Relaxed crystal structures

Al2CTe (I-42d), relaxed in HSE06+D3:
{"group": "I-42d", "cell": {"a": 5.381, "c": 9.886}, "sites": [["Al", "8d", 0.1351, 0.25, 0.125], ["C", "4a", 0, 0, 0], ["Te", "4b", 0, 0, 0.5]]}

Al2SiSe (I-42d), relaxed in HSE06+D3:
{"group": "I-42d", "cell": {"a": 5.633, "c": 11.392}, "sites": [["Al", "8d", 0.2312, 0.25, 0.125], ["Si", "4a", 0, 0, 0], ["Se", "4b", 0, 0, 0.5]]}

Al2BiP (I-42d), relaxed in HSE06+D3:
{"group": "I-42d", "cell": {"a": 5.83, "c": 11.512}, "sites": [["Al", "8d", 0.2968, 0.25, 0.125], ["Bi", "4a", 0, 0, 0], ["P", "4b", 0, 0, 0.5]]}

NaAlS2 (I-42d), relaxed in HSE06+D3:
{"group": "I-42d", "cell": {"a": 6.256, "c": 8.721}, "sites": [["Na", "4a", 0, 0, 0], ["Al", "4b", 0, 0, 0.5], ["S", "8d", 0.3129, 0.25, 0.125]]}
